Relaxed crystal structures

Sc2(CN2)3 (R-3c), relaxed in r2SCAN+rVV10:
{"group": "R-3c", "cell": {"a": 5.918, "c": 28.972}, "sites": [["Sc", "12c", 0, 0, 0.1651], ["C", "18e", 0.3042, 0, 0.25], ["N", "36f", 0.0007, 0.399, 0.9572]]}
